Relaxed structures from a DFT study of interstitial H near the interface of monoclinic HfO2(001) on amorphous SiO2

They can include metastable forms and reference structures, such as a clean host or a free molecule. Learned potentials proposed many of the starting structures, and made any amorphous part.

A periodic cell (HHf50O178Si39, charge -1), relaxed in r2SCAN:
268
Lattice="11.4649 0 0 0.1224 11.5557 0 0 0 26.6217" pbc="T T T"
O 10.486 1.834 0.097
O 0.515 4.087 0.05
O 2.863 8.652 0.086
O 7.917 8.846 0.112
O 3.441 11.328 0.089
O 1.156 6.737 0.199
O 6.129 4.179 0.299
O 2.756 2.304 0.498
O 9.623 5.301 0.529
O 0.568 9.314 0.507
O 7.436 0.261 0.6
O 5.44 7.027 0.74
Hf 5.661 11.415 0.698
Hf 3.533 6.789 0.952
Hf 9.976 9.02 0.978
Hf 0.764 2.238 1.227
Hf 7.737 4.498 1.244
Hf 9.103 0.791 1.396
Hf 4.707 3.201 1.391
Hf 0.116 5.589 1.59
Hf 2.39 10.1 1.556
O 3.594 4.91 1.747
Hf 6.8 7.994 1.686
O 1.181 0.32 1.773
O 8.291 2.691 1.792
O 5.838 9.738 1.889
O 10.613 7.359 1.998
O 5.448 1.445 2.346
O 10.111 10.691 2.387
O 0.894 3.775 2.543
O 7.725 6.168 2.464
O 3.271 8.353 2.564
O 10.796 1.747 2.736
O 8.596 8.667 2.716
O 6.274 4.019 2.821
O 1.657 6.274 2.826
O 3.838 10.964 2.782
O 3.518 2.856 3.219
O 10.308 5.121 3.225
O 8.114 0.558 3.26
O 1.227 9.737 3.267
O 5.857 7.578 3.49
Hf 0.198 0.007 3.659
Hf 7.128 2.297 3.689
Hf 2.599 4.624 3.713
Hf 9.474 6.974 3.718
Hf 4.814 9.354 3.764
Hf 3.951 1.06 4.032
Hf 1.758 7.936 4.143
Hf 8.647 10.306 4.093
Hf 10.844 3.359 4.163
Hf 6.296 5.69 4.187
O 1.92 0.772 4.417
O 8.837 3.042 4.492
O 4.303 5.382 4.484
O 6.634 10.019 4.454
O 11.211 7.554 4.563
O 5.84 1.325 5.009
O 10.53 10.558 5.037
O 1.295 3.643 5.101
O 8.203 5.935 5.116
O 3.63 8.256 5.167
O 11.143 1.479 5.335
O 6.585 3.787 5.386
O 2.051 6.085 5.423
O 8.933 8.391 5.368
O 4.359 10.73 5.362
O 3.569 2.056 5.89
O 10.477 4.394 5.948
O 1.342 8.981 5.921
O 8.254 11.324 5.88
O 5.935 6.598 6.055
Hf 1.575 1.721 6.311
Hf 6.265 10.956 6.306
Hf 8.46 4.059 6.356
Hf 3.907 6.358 6.405
Hf 10.834 8.603 6.353
Hf 9.882 0.415 6.698
Hf 5.293 2.748 6.717
Hf 0.755 5.054 6.803
Hf 7.682 7.345 6.809
Hf 3.082 9.655 6.778
O 8.964 2.245 7.105
O 6.717 9.134 7.119
O 2.128 11.45 7.076
O 4.355 4.537 7.157
O 11.315 6.852 7.237
O 6.165 1.046 7.613
O 10.859 10.268 7.646
O 1.63 3.336 7.715
O 8.553 5.64 7.775
O 3.984 7.952 7.783
O 0.068 1.27 7.966
O 6.996 3.612 8.002
O 9.338 8.167 8.015
O 4.76 10.501 7.958
O 2.429 5.903 8.057
O 8.762 0.067 8.421
O 4.226 2.413 8.519
O 1.969 9.289 8.52
O 11.124 4.688 8.606
O 6.65 7.033 8.692
Hf 7.903 1.869 8.891
Hf 1.025 11.1 8.943
Hf 3.296 4.196 8.997
Hf 5.682 8.823 8.993
Hf 10.216 6.503 9.094
Hf 4.654 0.589 9.294
Hf 9.386 9.837 9.323
Hf 0.128 2.875 9.395
Hf 7.093 5.2 9.465
Hf 2.49 7.563 9.48
O 2.647 0.207 9.713
O 7.402 9.531 9.757
O 9.606 2.428 9.862
O 5.072 4.85 9.89
O 0.528 7.076 9.933
O 6.548 0.908 10.158
O 11.243 10.056 10.241
O 1.984 3.162 10.316
O 8.943 5.42 10.426
O 4.436 7.737 10.405
O 0.359 0.965 10.614
O 7.345 3.341 10.565
O 5.168 10.261 10.558
O 2.81 5.6 10.661
O 9.681 7.922 10.709
O 8.972 11.093 10.904
O 4.228 1.631 11.044
O 2.131 8.827 11.136
O 11.21 3.933 11.216
O 6.673 6.11 11.529
Hf 2.235 1.159 11.567
Hf 9.205 3.541 11.638
Hf 6.036 2.225 11.72
Hf 4.677 5.901 11.661
Hf 0.104 8.253 11.705
Hf 7.165 10.52 11.67
Hf 3.905 9.462 11.935
Hf 1.509 4.582 12.041
Hf 10.565 11.513 12.04
Hf 8.396 7.015 12.339
O 7.566 8.761 12.356
O 3.092 11.138 12.402
H 6.45 0.621 12.464
O 4.981 3.854 12.557
O 1.428 6.894 12.638
O 2.487 2.88 12.849
O 10.96 9.77 12.779
O 9.944 1.963 12.899
O 7.602 2.562 12.999
O 4.013 7.667 13.01
O 9.207 4.857 13.137
O 10.431 6.971 13.109
O 0.748 0.59 13.157
O 5.503 10.39 13.185
O 3.235 5.369 13.3
O 8.665 11.518 13.296
O 4.67 1.551 13.604
Si 3.942 3.061 13.562
O 0.392 4.723 13.644
Si 2.707 6.873 13.617
Si 8.597 1.505 13.767
Si 10.492 5.509 13.921
Si 5.086 0.04 14.225
O 8.075 6.929 14.35
O 1.702 9.803 14.293
Si 0.96 11.278 14.495
O 3.826 3.476 15.079
O 2.36 7.389 15.121
O 10.935 11.042 15.131
O 6.348 0.408 15.16
O 4.147 11.007 15.273
O 8.414 1.805 15.384
O 10.344 5.332 15.533
O 9.023 9.117 15.507
Si 1.67 8.787 15.571
O 1.695 0.435 15.692
Si 8.256 7.688 15.737
O 0.114 8.627 15.955
Si 10.406 9.766 15.991
Si 7.002 1.487 16.161
O 6.057 2.815 16.351
O 6.805 7.902 16.403
Si 3.005 11.115 16.381
Si 4.633 3.598 16.456
O 4.763 5.188 16.72
O 2.474 9.606 16.735
O 9.053 6.928 16.971
Si 10.24 5.84 17.057
O 0.177 6.513 17.516
O 10.237 10.278 17.502
O 7.161 0.829 17.639
O 3.629 2.974 17.551
O 4.593 7.731 17.628
O 3.422 0.316 17.695
Si 6.1 8.35 17.763
O 6.306 9.942 17.849
Si 4.218 6.17 17.89
O 2.643 6.02 18.136
O 9.989 4.705 18.238
Si 3.103 1.734 18.419
O 1.516 1.803 18.695
Si 1.201 6.371 18.746
Si 7.016 11.145 18.667
Si 10.057 10.617 19.05
O 5.017 5.668 19.206
O 6.659 7.733 19.176
O 8.458 10.769 19.334
O 10.766 0.404 19.383
O 1.274 7.741 19.584
Si 10.705 4.402 19.693
O 0.658 5.191 19.713
Si 0.392 1.502 19.828
O 3.95 1.803 19.779
O 5.934 11.45 19.83
O 11.002 2.852 20.006
Si 6.151 6.457 20.032
O 10.716 9.436 19.954
O 7.397 5.487 20.321
O 1.813 10.13 20.44
Si 0.703 8.936 20.483
Si 4.817 0.811 20.703
O 9.804 4.892 20.951
O 1.187 1.01 21.179
O 5.446 6.829 21.457
O 5.849 1.704 21.558
Si 8.33 5.042 21.563
Si 2.193 11.242 21.572
O 3.804 11.535 21.552
O 5.213 4.197 21.966
O 0.551 8.477 22.037
O 7.745 3.62 22.15
Si 6.246 3.018 22.385
Si 5.018 5.705 22.543
O 8.288 6.216 22.703
O 1.7 10.615 23.008
O 3.526 5.834 23.089
Si 0.734 9.334 23.398
O 5.984 5.832 23.836
O 6.06 2.519 23.923
O 10.757 9.81 23.931
Si 7.37 6.613 24
O 10.113 0.698 24.322
O 7.079 8.173 24.263
O 11.238 2.977 24.411
O 1.681 4.706 24.353
O 8.261 10.407 24.491
O 3.526 1.437 24.583
Si 3.196 5.193 24.553
O 1.321 8.411 24.588
O 10.674 5.488 24.753
Si 9.79 10.76 24.794
Si 4.795 2.449 24.907
O 4.11 3.902 24.924
Si 0.312 4.359 25.064
Si 11.085 1.601 25.199
O 8.115 6.026 25.318
Si 7.248 9.422 25.303
O 1.117 1.044 25.646
O 3.434 6.243 25.697
O 5.917 10.21 25.716
Si 9.662 6.214 25.78
Si 2.747 1.093 25.97
O 10.117 7.725 25.994
Si 1.364 8.222 26.191
O 5.2 1.846 26.373
O 9.96 10.761 26.409

A periodic cell (HHf50O178Si39, charge -1), relaxed in r2SCAN:
268
Lattice="11.4649 0 0 0.1224 11.5557 0 0 0 26.6217" pbc="T T T"
O 0.516 4.083 0.043
O 10.488 1.829 0.089
O 2.869 8.65 0.075
O 7.928 8.841 0.103
O 3.443 11.323 0.077
O 1.166 6.733 0.193
O 6.146 4.174 0.283
O 2.764 2.301 0.492
O 9.631 5.303 0.516
O 0.576 9.311 0.502
O 7.443 0.252 0.61
O 5.452 7.025 0.738
Hf 5.665 11.41 0.696
Hf 3.543 6.791 0.942
Hf 9.985 9.02 0.974
Hf 0.77 2.235 1.216
Hf 7.75 4.498 1.233
Hf 9.112 0.789 1.396
Hf 4.721 3.204 1.378
Hf 2.397 10.1 1.546
Hf 0.126 5.588 1.582
O 3.603 4.91 1.73
Hf 6.817 7.991 1.68
O 1.185 0.316 1.761
O 8.302 2.692 1.789
O 5.853 9.733 1.881
O 10.626 7.361 1.992
O 5.465 1.45 2.343
O 10.123 10.691 2.385
O 0.907 3.776 2.529
O 7.739 6.169 2.452
O 3.284 8.355 2.555
O 10.807 1.749 2.729
O 8.609 8.673 2.717
O 6.285 4.024 2.804
O 1.667 6.276 2.821
O 3.857 10.969 2.756
O 3.536 2.862 3.204
O 10.32 5.122 3.216
O 8.137 0.565 3.271
O 1.243 9.74 3.265
O 5.881 7.587 3.489
Hf 0.206 0.009 3.655
Hf 7.142 2.304 3.68
Hf 2.616 4.627 3.697
Hf 9.494 6.98 3.715
Hf 4.832 9.359 3.75
Hf 3.966 1.062 4.013
Hf 1.772 7.939 4.14
Hf 8.662 10.309 4.101
Hf 10.862 3.361 4.15
Hf 6.314 5.692 4.173
O 1.932 0.786 4.391
O 6.648 10.043 4.442
O 8.856 3.041 4.488
O 4.316 5.398 4.463
O 11.227 7.56 4.565
O 5.859 1.325 5.008
O 10.546 10.563 5.039
O 1.311 3.649 5.079
O 8.219 5.943 5.101
O 3.649 8.261 5.156
O 11.155 1.483 5.332
O 4.366 10.738 5.338
O 6.604 3.79 5.359
O 2.068 6.093 5.423
O 8.952 8.401 5.367
O 3.585 2.06 5.859
O 10.499 4.409 5.933
O 1.364 8.984 5.923
O 8.273 11.314 5.915
O 5.954 6.586 6.048
Hf 1.593 1.739 6.285
Hf 8.482 4.058 6.338
Hf 6.27 10.972 6.3
Hf 3.928 6.359 6.394
Hf 10.848 8.631 6.356
Hf 9.895 0.431 6.723
Hf 5.307 2.753 6.691
Hf 0.772 5.069 6.789
Hf 7.699 7.353 6.793
Hf 3.112 9.661 6.759
O 2.144 11.454 7.045
O 8.995 2.265 7.128
O 4.348 4.531 7.119
O 6.701 9.126 7.069
O 11.341 6.878 7.249
O 6.199 1.065 7.628
O 10.884 10.284 7.646
O 1.638 3.353 7.677
O 8.584 5.65 7.75
O 4.001 7.958 7.767
O 4.783 10.541 7.926
O 0.096 1.283 7.951
O 7.006 3.631 7.959
O 9.351 8.198 8.025
O 2.45 5.905 8.077
O 8.824 0.105 8.5
O 4.233 2.416 8.461
O 2.014 9.301 8.533
O 11.128 4.705 8.587
O 6.687 7.045 8.674
Hf 7.884 1.907 8.927
Hf 5.686 8.819 8.941
Hf 1.103 11.129 8.904
Hf 3.317 4.185 8.99
Hf 10.229 6.523 9.076
Hf 4.711 0.632 9.302
Hf 0.101 2.89 9.353
Hf 7.127 5.181 9.417
Hf 9.377 9.864 9.363
Hf 2.503 7.559 9.486
O 2.712 0.275 9.679
O 7.39 9.592 9.682
O 5.094 4.926 9.801
O 9.609 2.401 9.9
O 0.546 7.036 9.97
O 6.611 0.883 10.193
O 11.289 10.129 10.214
O 1.928 3.227 10.259
O 8.972 5.399 10.377
O 4.45 7.72 10.387
O 7.303 3.322 10.538
O 5.1 10.188 10.487
O 0.474 1.009 10.568
O 2.857 5.583 10.71
O 9.713 7.947 10.709
O 4.223 1.869 10.954
O 8.993 10.981 11.105
O 11.149 3.91 11.203
O 2.133 8.791 11.162
O 6.744 6.132 11.463
Hf 2.351 1.249 11.556
Hf 9.092 3.593 11.606
Hf 4.781 5.933 11.559
Hf 7.019 10.559 11.601
Hf 0.124 8.265 11.72
Hf 10.634 -0.001 11.845
H 5.495 0.247 11.879
Hf 1.374 4.638 11.934
Hf 5.967 1.99 11.998
Hf 3.924 9.442 11.958
Hf 8.409 7.088 12.335
O 7.499 8.764 12.289
O 3.096 11.145 12.301
O 4.967 3.973 12.57
O 1.449 6.825 12.612
O 11.011 9.844 12.725
O 9.7 1.7 12.832
O 2.456 3.028 12.789
O 7.399 0.49 13.017
O 3.999 7.546 12.985
O 7.575 2.959 13.058
O 9.249 4.945 13.087
O 10.474 7.055 13.137
O 0.756 0.669 13.15
O 5.452 10.19 13.264
O 4.876 1.371 13.641
Si 3.707 3.728 13.562
O 0.374 4.733 13.628
O 3.144 5.295 13.566
Si 2.677 6.859 13.644
Si 8.306 1.649 13.695
Si 10.506 5.567 13.917
O 8.111 6.993 14.342
O 1.622 9.843 14.285
Si 5.212 11.447 14.297
Si 0.886 11.328 14.48
O 3.838 3.296 15.065
O 2.283 7.432 15.102
O 10.831 11.089 15.062
O 3.986 10.903 15.198
O 8.224 1.666 15.328
O 6.212 0.085 15.466
O 10.364 5.401 15.532
O 8.93 9.214 15.54
Si 1.573 8.822 15.558
O 1.59 0.433 15.729
Si 8.24 7.739 15.74
O 11.474 8.664 15.913
Si 10.339 9.84 15.985
Si 6.899 1.302 16.245
O 5.975 2.646 16.448
O 6.772 7.876 16.385
Si 2.923 11.093 16.36
Si 4.586 3.479 16.469
O 4.732 5.084 16.683
O 2.356 9.601 16.755
O 9.067 7 16.966
Si 10.252 5.907 17.058
O 0.183 6.581 17.539
O 10.243 10.379 17.493
O 3.417 0.279 17.648
O 3.523 2.941 17.552
O 4.576 7.648 17.605
O 7.218 0.755 17.745
Si 6.072 8.293 17.757
Si 4.211 6.082 17.859
O 6.276 9.878 17.905
O 2.634 5.95 18.105
O 9.996 4.753 18.222
Si 3.072 1.665 18.414
O 1.491 1.685 18.719
Si 1.225 6.372 18.749
Si 7.019 11.052 18.734
O 6.651 7.647 19.146
Si 10.056 10.58 19.069
O 5.016 5.579 19.171
O 8.458 10.629 19.385
O 10.707 0.374 19.5
O 1.382 7.725 19.607
O 3.967 1.733 19.744
Si 10.705 4.41 19.673
O 0.653 5.202 19.711
Si 0.363 1.474 19.864
O 10.77 9.363 19.879
O 5.941 11.364 19.902
O 11.006 2.854 19.96
Si 6.137 6.381 20.004
O 7.385 5.422 20.313
O 1.819 10.151 20.45
Si 0.751 8.92 20.47
Si 4.822 0.776 20.715
O 9.804 4.876 20.941
O 1.167 1.022 21.225
O 5.425 6.784 21.417
O 5.856 1.695 21.54
Si 8.331 5.016 21.557
Si 2.185 11.254 21.598
O 3.794 11.549 21.59
O 5.217 4.173 21.974
O 0.563 8.476 22.025
O 7.756 3.599 22.164
Si 6.255 2.996 22.383
Si 5.016 5.685 22.534
O 8.284 6.209 22.679
O 1.694 10.611 23.026
O 3.526 5.816 23.083
Si 0.731 9.324 23.394
O 5.986 5.841 23.82
O 6.068 2.49 23.918
O 10.749 9.793 23.921
Si 7.377 6.614 23.981
O 10.125 0.688 24.311
O 7.091 8.174 24.25
O 11.229 2.977 24.404
O 1.693 4.683 24.355
O 8.262 10.412 24.488
O 3.53 1.435 24.577
Si 3.205 5.181 24.551
O 1.318 8.398 24.582
O 10.69 5.494 24.743
Si 9.795 10.754 24.787
Si 4.803 2.438 24.903
O 4.129 3.896 24.923
Si 0.316 4.355 25.058
Si 11.087 1.599 25.192
O 8.128 6.027 25.296
Si 7.255 9.42 25.296
O 1.121 1.051 25.641
O 3.443 6.239 25.688
O 5.924 10.206 25.714
Si 9.672 6.216 25.767
Si 2.751 1.091 25.964
O 10.128 7.726 25.989
Si 1.369 8.217 26.184
O 5.208 1.838 26.37
O 9.968 10.757 26.402

A periodic cell (HHf50O178Si39, charge +1), relaxed in r2SCAN:
268
Lattice="11.4649 0 0 0.1224 11.5557 0 0 0 26.6217" pbc="T T T"
O 0.531 4.086 0.047
O 10.481 1.845 0.099
O 2.878 8.647 0.089
O 7.931 8.848 0.112
O 3.438 11.324 0.089
O 1.169 6.739 0.202
O 6.132 4.164 0.305
O 2.775 2.298 0.517
O 9.643 5.299 0.538
O 0.585 9.316 0.507
O 7.444 0.255 0.626
Hf 5.67 11.407 0.672
O 5.456 7.008 0.756
Hf 3.543 6.782 0.938
Hf 9.991 9.023 0.966
Hf 0.771 2.24 1.213
Hf 7.746 4.499 1.232
Hf 9.117 0.795 1.393
Hf 4.711 3.193 1.382
Hf 2.399 10.104 1.542
Hf 0.128 5.589 1.574
Hf 6.817 7.996 1.67
O 1.181 0.319 1.776
O 8.295 2.694 1.805
O 3.598 4.902 1.756
O 5.836 9.728 1.883
O 10.627 7.361 2.002
O 5.465 1.455 2.369
O 10.124 10.698 2.4
O 0.907 3.778 2.543
O 7.744 6.171 2.462
O 3.281 8.36 2.566
O 10.806 1.757 2.738
O 8.608 8.676 2.719
O 6.289 4.032 2.827
O 1.666 6.279 2.824
O 3.846 10.976 2.781
O 3.539 2.858 3.249
O 10.325 5.123 3.237
O 8.138 0.567 3.286
O 1.241 9.743 3.274
O 5.884 7.584 3.5
Hf 0.206 0.009 3.646
Hf 7.133 2.297 3.678
Hf 2.612 4.624 3.692
Hf 9.486 6.973 3.699
Hf 4.824 9.351 3.736
Hf 3.969 1.056 4.03
Hf 10.851 3.359 4.147
Hf 1.762 7.936 4.118
Hf 8.665 10.307 4.081
Hf 6.31 5.694 4.167
O 1.931 0.798 4.415
O 6.647 10.04 4.444
O 8.844 3.053 4.503
O 4.313 5.394 4.484
O 11.217 7.563 4.564
O 5.86 1.316 5.041
O 10.541 10.55 5.046
O 1.304 3.635 5.109
O 8.211 5.928 5.12
O 3.638 8.242 5.159
O 11.137 1.47 5.335
O 4.362 10.719 5.347
O 6.585 3.779 5.401
O 2.052 6.08 5.418
O 8.934 8.388 5.371
O 3.597 2.029 5.95
O 1.352 8.973 5.923
O 8.273 11.295 5.927
O 10.492 4.38 5.972
O 5.948 6.584 6.066
Hf 1.583 1.741 6.28
Hf 8.473 4.06 6.341
Hf 10.838 8.624 6.329
Hf 6.277 10.96 6.272
Hf 3.919 6.356 6.372
Hf 9.895 0.419 6.696
Hf 5.32 2.754 6.728
Hf 3.092 9.648 6.727
Hf 0.768 5.071 6.779
Hf 7.694 7.346 6.777
O 2.125 11.442 7.042
O 8.947 2.232 7.122
O 6.693 9.119 7.095
O 4.345 4.521 7.153
O 11.305 6.862 7.233
O 10.869 10.281 7.647
O 6.194 1.038 7.66
O 1.656 3.361 7.729
O 8.569 5.657 7.78
O 3.995 7.959 7.771
O 0.094 1.302 7.942
O 4.763 10.52 7.926
O 7.01 3.628 8.012
O 2.437 5.932 8.044
O 9.336 8.199 8.029
O 8.819 0.089 8.524
O 2.004 9.307 8.517
O 4.319 2.443 8.648
O 11.157 4.721 8.634
O 6.664 7.041 8.699
Hf 7.91 1.875 8.899
Hf 5.659 8.801 8.933
Hf 1.075 11.113 8.864
Hf 3.313 4.216 8.979
Hf 10.226 6.527 9.063
Hf 4.692 0.557 9.234
Hf 0.155 2.905 9.348
Hf 9.37 9.83 9.34
Hf 7.109 5.215 9.437
Hf 2.483 7.559 9.444
O 2.664 0.313 9.682
O 7.37 9.558 9.715
O 9.632 2.479 9.844
O 5.097 4.91 9.861
O 0.525 7.117 9.921
O 11.242 10.125 10.21
O 6.55 0.875 10.263
O 2.04 3.125 10.331
O 8.974 5.395 10.419
O 4.413 7.741 10.409
O 0.365 0.995 10.537
O 5.104 10.243 10.51
O 7.358 3.313 10.558
O 2.818 5.589 10.626
O 9.679 7.929 10.725
O 2.095 8.874 11.121
O 8.936 10.967 11.12
O 4.322 1.428 11.211
O 11.28 3.858 11.267
O 6.712 6.107 11.541
Hf 2.119 1.248 11.55
Hf 9.256 3.648 11.594
Hf 4.709 5.937 11.617
Hf 7.045 10.458 11.598
Hf 0.104 8.248 11.711
H 4.249 0.603 11.767
Hf 6.224 2.247 11.832
Hf 10.696 11.499 11.836
Hf 3.825 9.464 11.907
Hf 1.57 4.604 12.054
O 3.085 11.223 12.324
Hf 8.414 7.032 12.383
O 7.512 8.759 12.358
O 4.978 3.794 12.454
O 1.479 6.877 12.557
O 10.965 9.817 12.726
O 9.665 1.659 12.81
O 7.243 0.683 12.885
O 2.53 2.867 12.87
O 4.008 7.737 13.021
O 0.706 0.632 13.107
O 7.639 3.08 13.081
O 9.372 4.934 13.109
O 5.467 10.536 13.077
O 10.495 7.07 13.163
O 3.31 5.404 13.257
Si 3.998 3.057 13.56
Si 2.723 6.89 13.594
O 4.796 1.573 13.664
Si 8.287 1.704 13.679
O 0.492 4.795 13.671
Si 10.6 5.596 13.959
O 1.619 9.815 14.234
Si 5.066 0.021 14.291
O 8.095 6.949 14.357
Si 0.861 11.284 14.451
O 3.899 3.545 15.048
O 10.817 11.058 15.041
O 2.286 7.395 15.069
O 3.975 10.955 15.114
O 8.233 1.677 15.297
O 6.191 0.221 15.411
Si 1.589 8.792 15.522
O 8.939 9.171 15.511
O 10.421 5.415 15.555
O 1.584 0.427 15.659
Si 8.235 7.707 15.761
O 11.494 8.648 15.89
Si 10.341 9.804 15.979
Si 6.914 1.385 16.26
Si 2.918 11.106 16.315
O 6.006 2.733 16.408
O 6.772 7.872 16.402
Si 4.618 3.589 16.487
O 2.394 9.601 16.685
O 4.8 5.162 16.777
O 9.067 6.974 16.972
Si 10.275 5.907 17.091
O 3.542 2.961 17.501
O 10.24 10.346 17.478
O 3.428 0.313 17.572
O 0.185 6.614 17.574
O 4.582 7.72 17.648
O 7.215 0.798 17.729
Si 6.092 8.329 17.781
Si 4.221 6.156 17.929
O 6.328 9.918 17.861
O 2.642 5.986 18.111
O 10.018 4.747 18.233
Si 3.092 1.69 18.376
O 1.516 1.705 18.689
Si 7.042 11.083 18.731
Si 1.235 6.388 18.778
Si 10.081 10.589 19.058
O 6.671 7.708 19.177
O 4.998 5.673 19.259
O 10.751 0.382 19.44
O 8.484 10.679 19.369
O 1.396 7.737 19.634
O 4 1.736 19.692
Si 10.724 4.41 19.692
O 0.672 5.205 19.723
Si 0.391 1.484 19.843
O 10.782 9.377 19.878
O 5.955 11.375 19.886
O 11.024 2.854 19.958
Si 6.164 6.448 20.059
O 7.409 5.474 20.331
Si 0.759 8.936 20.485
O 1.833 10.161 20.453
Si 4.834 0.793 20.698
O 9.819 4.877 20.953
O 1.186 1.033 21.204
O 5.861 1.72 21.516
O 5.484 6.838 21.489
O 3.684 0.019 21.574
Si 8.346 5.025 21.57
Si 2.2 11.269 21.594
O 5.233 4.202 21.974
O 0.561 8.499 22.038
O 7.763 3.604 22.157
Si 6.26 3.012 22.375
Si 5.038 5.705 22.559
O 8.305 6.192 22.72
O 1.707 10.633 23.028
O 3.543 5.83 23.094
Si 0.748 9.345 23.403
O 6.06 2.49 23.907
O 5.995 5.821 23.862
Si 7.384 6.597 24.008
O 10.772 9.807 23.954
O 10.121 0.7 24.324
O 7.103 8.161 24.266
O 11.234 2.986 24.408
O 1.696 4.697 24.352
Si 3.211 5.18 24.549
O 8.271 10.412 24.497
O 3.525 1.431 24.585
O 1.338 8.41 24.586
O 10.691 5.497 24.758
Si 9.801 10.764 24.797
Si 4.802 2.435 24.897
O 4.123 3.89 24.938
Si 0.324 4.362 25.056
Si 11.083 1.614 25.198
O 8.123 6.02 25.341
Si 7.265 9.414 25.292
O 1.117 1.075 25.675
O 3.447 6.227 25.701
O 5.931 10.201 25.715
Si 9.674 6.211 25.784
Si 2.753 1.096 25.973
O 10.129 7.723 26.006
Si 1.379 8.221 26.184
O 5.208 1.829 26.371
O 9.966 10.771 26.419
